Relaxed structures: Sn(100) on CaO(110) (rock salt structure)

The metal film is strained to fit the substrate, and the learned potential PET-MAD placed it. DFT then relaxed the substrate's upper half and the film's two nearest planes, with the rest of the film rigid.

The interface (40 Ca, 40 O and 56 Sn atoms), relaxed in r2SCAN+rVV10:
136
Lattice="-6.7596 0 0 -3.3798 -19.119 0 0 0 29.271" pbc="T T F"
Ca -8.452 -16.728 5.5
Ca -5.073 -16.728 5.5
O -8.449 -14.34 5.531
O -5.069 -14.34 5.531
Ca -8.452 -11.949 5.5
Ca -5.073 -11.949 5.5
O -8.449 -9.56 5.531
O -5.069 -9.56 5.531
Ca -5.073 -7.169 5.5
Ca -1.693 -7.169 5.5
O -5.069 -4.781 5.531
O -1.689 -4.781 5.531
Ca -5.073 -2.389 5.5
Ca -1.693 -2.389 5.5
O -5.069 -0.001 5.531
O -1.689 -0.001 5.531
O -6.76 -16.729 7.043
O -3.381 -16.729 7.043
Ca -6.759 -14.341 7.042
Ca -3.379 -14.341 7.042
O -6.76 -11.949 7.043
O -3.381 -11.949 7.043
Ca -6.759 -9.561 7.042
Ca -3.379 -9.561 7.042
O -6.76 -7.17 7.043
O -3.381 -7.17 7.043
Ca -6.759 -4.781 7.042
Ca -3.379 -4.781 7.042
O -6.76 -2.39 7.043
O -3.38 -2.39 7.043
Ca -6.759 -0.002 7.042
Ca -3.379 -0.002 7.042
Ca -8.45 -16.729 8.796
Ca -5.07 -16.729 8.796
O -8.45 -14.339 8.796
O -5.07 -14.339 8.796
Ca -8.45 -11.949 8.796
Ca -5.07 -11.949 8.796
O -5.07 -9.559 8.796
O -1.69 -9.559 8.796
Ca -5.07 -7.17 8.796
Ca -1.69 -7.17 8.796
O -5.07 -4.78 8.796
O -1.69 -4.78 8.796
Ca -5.07 -2.39 8.796
Ca -1.69 -2.39 8.796
O -5.07 0 8.796
O -1.69 0 8.796
Ca -0.004 -0.016 10.402
O -6.796 -16.734 10.511
O -3.385 -16.718 10.502
Ca -6.783 -14.374 10.508
Ca -3.401 -14.372 10.529
O -3.389 -11.953 10.537
O -6.777 -11.947 10.539
Ca -6.764 -9.53 10.546
Ca -3.379 -9.532 10.525
O -6.777 -7.17 10.525
O -3.346 -7.164 10.524
Ca -3.337 -4.751 10.471
Ca -6.747 -4.749 10.457
O -6.727 -2.395 10.471
O -3.348 -2.391 10.492
Ca -3.404 -0.028 10.469
O -5.053 -19.103 11.857
O -5.041 -4.781 11.876
O -5.151 -0.034 12.024
Ca -5.105 -16.917 12.12
Ca -8.482 -16.821 12.11
O -8.47 -14.386 12.139
O -5.124 -14.376 12.13
Ca -8.469 -11.963 12.147
Ca -5.09 -11.961 12.123
Ca -1.679 -7.066 12.147
Ca -5.057 -6.982 12.12
Ca -5.002 -2.578 12.099
Ca -1.612 -2.193 12.091
O -5.054 -9.563 12.153
O -1.711 -9.521 12.177
O -1.616 -4.67 12.155
Sn -5.946 -0.329 14.004
Sn -5.361 -14.443 14.291
Sn -4.884 -9.522 14.333
Sn -1.379 -4.477 14.319
Sn -8.356 -14.639 14.366
Sn -1.887 -9.342 14.399
Sn -6.859 -17.82 14.845
Sn -3.399 -12.301 14.887
Sn -6.647 -7.089 14.916
Sn -3.082 -1.716 14.888
Sn -6.875 -11.769 14.966
Sn -3.617 -6.34 14.988
Sn -3.787 -16.948 15.089
Sn -5.314 -3.64 15.243
Sn -7.57 -17.331 17.623
Sn -2.929 -7.389 17.625
Sn -3.732 -18.298 17.732
Sn -6.7 -12.81 17.682
Sn -3.762 -11.876 17.689
Sn -6.779 -6.445 17.713
Sn -5.772 -1.893 17.72
Sn -2.807 -1.022 17.69
Sn -5.224 -15.458 17.812
Sn -9.072 -14.717 17.766
Sn -8.166 -10.003 17.82
Sn -5.255 -9.264 17.813
Sn -1.4 -3.768 17.805
Sn -4.274 -4.681 17.887
Sn -7.266 -18.134 20.701
Sn -4.249 -17.451 20.701
Sn -8.715 -15.403 20.701
Sn -5.697 -14.72 20.701
Sn -3.404 -12.671 20.701
Sn -7.146 -11.989 20.701
Sn -4.852 -9.94 20.701
Sn -1.834 -9.257 20.701
Sn -6.301 -7.209 20.701
Sn -3.283 -6.526 20.701
Sn -0.99 -4.478 20.701
Sn -4.731 -3.795 20.701
Sn -2.438 -1.746 20.701
Sn -6.18 -1.064 20.701
Sn -3.887 -18.134 23.634
Sn -7.628 -17.451 23.634
Sn -5.335 -15.403 23.634
Sn -9.077 -14.72 23.634
Sn -6.784 -12.671 23.634
Sn -3.766 -11.989 23.634
Sn -8.232 -9.94 23.634
Sn -5.214 -9.257 23.634
Sn -2.921 -7.209 23.634
Sn -6.663 -6.526 23.634
Sn -4.369 -4.478 23.634
Sn -1.352 -3.795 23.634
Sn -5.818 -1.746 23.634
Sn -2.8 -1.064 23.634

The strained film alone (56 Sn atoms), relaxed in r2SCAN+rVV10:
56
Lattice="-6.7596 0 0 -3.3798 -19.119 0 0 0 29.271" pbc="T T F"
Sn -8.702 -15.39 14.84
Sn -4.854 -9.919 14.845
Sn -0.997 -4.456 14.83
Sn -2.455 -1.743 14.843
Sn -7.279 -18.136 14.856
Sn -3.409 -12.667 14.866
Sn -6.314 -7.198 14.855
Sn -4.522 -16.913 15.042
Sn -5.969 -14.196 15.042
Sn -7.425 -11.454 15.004
Sn -3.577 -5.983 15.029
Sn -5.027 -3.258 15.047
Sn -2.123 -8.717 15.052
Sn -6.474 -0.535 15.059
Sn -7.653 -17.441 17.734
Sn -9.101 -14.706 17.723
Sn -6.701 -12.86 17.736
Sn -3.792 -11.975 17.739
Sn -5.237 -9.244 17.711
Sn -2.831 -7.407 17.745
Sn -6.68 -6.516 17.736
Sn -1.371 -3.787 17.7
Sn -2.819 -1.055 17.726
Sn -3.81 -18.324 17.774
Sn -5.254 -15.59 17.76
Sn -8.147 -10.136 17.769
Sn -4.282 -4.675 17.768
Sn -5.729 -1.934 17.771
Sn -7.266 -18.134 20.701
Sn -4.249 -17.451 20.701
Sn -8.715 -15.403 20.701
Sn -5.697 -14.72 20.701
Sn -3.404 -12.671 20.701
Sn -7.146 -11.989 20.701
Sn -4.852 -9.94 20.701
Sn -1.834 -9.257 20.701
Sn -6.301 -7.209 20.701
Sn -3.283 -6.526 20.701
Sn -0.99 -4.478 20.701
Sn -4.731 -3.795 20.701
Sn -2.438 -1.746 20.701
Sn -6.18 -1.064 20.701
Sn -3.887 -18.134 23.634
Sn -7.628 -17.451 23.634
Sn -5.335 -15.403 23.634
Sn -9.077 -14.72 23.634
Sn -6.784 -12.671 23.634
Sn -3.766 -11.989 23.634
Sn -8.232 -9.94 23.634
Sn -5.214 -9.257 23.634
Sn -2.921 -7.209 23.634
Sn -6.663 -6.526 23.634
Sn -4.369 -4.478 23.634
Sn -1.352 -3.795 23.634
Sn -5.818 -1.746 23.634
Sn -2.8 -1.064 23.634

The substrate's slab alone (40 Ca and 40 O atoms), relaxed in r2SCAN+rVV10:
80
Lattice="-6.7596 0 0 -3.3798 -19.119 0 0 0 29.271" pbc="T T F"
Ca -8.452 -16.728 5.5
Ca -5.073 -16.728 5.5
O -8.449 -14.34 5.531
O -5.069 -14.34 5.531
Ca -8.452 -11.949 5.5
Ca -5.073 -11.949 5.5
O -8.449 -9.56 5.531
O -5.069 -9.56 5.531
Ca -5.073 -7.169 5.5
Ca -1.693 -7.169 5.5
O -5.069 -4.781 5.531
O -1.689 -4.781 5.531
Ca -5.073 -2.389 5.5
Ca -1.693 -2.389 5.5
O -5.069 -0.001 5.531
O -1.689 -0.001 5.531
O -6.76 -16.729 7.043
O -3.381 -16.729 7.043
Ca -6.759 -14.341 7.042
Ca -3.379 -14.341 7.042
O -6.76 -11.949 7.043
O -3.381 -11.949 7.043
Ca -6.759 -9.561 7.042
Ca -3.379 -9.561 7.042
O -6.76 -7.17 7.043
O -3.381 -7.17 7.043
Ca -6.759 -4.781 7.042
Ca -3.379 -4.781 7.042
O -6.76 -2.39 7.043
O -3.38 -2.39 7.043
Ca -6.759 -0.002 7.042
Ca -3.379 -0.002 7.042
Ca -8.45 -16.729 8.796
Ca -5.07 -16.729 8.796
O -8.45 -14.339 8.796
O -5.07 -14.339 8.796
Ca -8.45 -11.949 8.796
Ca -5.07 -11.949 8.796
O -5.07 -9.559 8.796
O -1.69 -9.559 8.796
Ca -5.07 -7.17 8.796
Ca -1.69 -7.17 8.796
O -5.07 -4.78 8.796
O -1.69 -4.78 8.796
Ca -5.07 -2.39 8.796
Ca -1.69 -2.39 8.796
O -5.07 0 8.796
O -1.69 0 8.796
O -6.76 -16.729 10.555
O -3.381 -16.729 10.555
Ca -6.758 -14.339 10.551
Ca -3.378 -14.339 10.551
O -6.76 -11.949 10.555
O -3.381 -11.949 10.555
Ca -6.758 -9.559 10.551
Ca -3.378 -9.559 10.551
O -6.76 -7.169 10.555
O -3.381 -7.169 10.555
Ca -6.758 -4.779 10.551
Ca -3.378 -4.779 10.551
O -6.761 -2.389 10.555
O -3.381 -2.389 10.555
Ca -6.758 0.001 10.551
Ca -3.378 0.001 10.551
Ca -8.451 -16.724 12.093
Ca -5.071 -16.724 12.093
O -8.451 -14.348 12.06
O -5.071 -14.348 12.06
Ca -8.451 -11.944 12.093
Ca -5.071 -11.944 12.093
O -5.071 -9.569 12.06
O -1.691 -9.569 12.06
Ca -5.071 -7.165 12.093
Ca -1.691 -7.165 12.093
O -5.071 -4.789 12.06
O -1.691 -4.789 12.06
Ca -5.071 -2.385 12.093
Ca -1.691 -2.385 12.093
O -5.071 -0.009 12.06
O -1.691 -0.009 12.06

The strained film alone (56 Sn atoms), relaxed in r2SCAN+rVV10:
56
Lattice="-6.7596 0 0 -3.3798 -19.119 0 0 0 29.271" pbc="T T F"
Sn -7.128 -18.26 14.511
Sn -4.501 -16.835 14.527
Sn -8.577 -15.528 14.511
Sn -5.949 -14.104 14.527
Sn -3.266 -12.797 14.511
Sn -7.398 -11.372 14.527
Sn -4.714 -10.066 14.511
Sn -2.087 -8.641 14.527
Sn -6.163 -7.335 14.511
Sn -3.535 -5.91 14.527
Sn -0.852 -4.603 14.511
Sn -4.984 -3.178 14.527
Sn -2.3 -1.872 14.511
Sn -6.432 -0.447 14.527
Sn -3.854 -18.049 17.263
Sn -7.744 -17.09 17.257
Sn -5.303 -15.318 17.263
Sn -9.192 -14.359 17.257
Sn -6.751 -12.587 17.263
Sn -3.881 -11.627 17.257
Sn -8.2 -9.855 17.263
Sn -5.33 -8.896 17.257
Sn -2.889 -7.124 17.263
Sn -6.778 -6.165 17.257
Sn -4.337 -4.393 17.263
Sn -1.467 -3.434 17.257
Sn -5.786 -1.662 17.263
Sn -2.916 -0.702 17.257
Sn -7.315 -17.899 20.217
Sn -4.298 -17.216 20.217
Sn -8.764 -15.167 20.217
Sn -5.746 -14.485 20.217
Sn -3.453 -12.436 20.217
Sn -7.195 -11.753 20.217
Sn -4.901 -9.705 20.217
Sn -1.883 -9.022 20.217
Sn -6.35 -6.974 20.217
Sn -3.332 -6.291 20.217
Sn -1.038 -4.242 20.217
Sn -4.78 -3.559 20.217
Sn -2.487 -1.511 20.217
Sn -6.229 -0.828 20.217
Sn -3.935 -17.899 23.15
Sn -7.677 -17.216 23.15
Sn -5.384 -15.167 23.15
Sn -9.126 -14.485 23.15
Sn -6.832 -12.436 23.15
Sn -3.815 -11.753 23.15
Sn -8.281 -9.705 23.15
Sn -5.263 -9.022 23.15
Sn -2.97 -6.974 23.15
Sn -6.712 -6.291 23.15
Sn -4.418 -4.242 23.15
Sn -1.401 -3.56 23.15
Sn -5.867 -1.511 23.15
Sn -2.849 -0.828 23.15
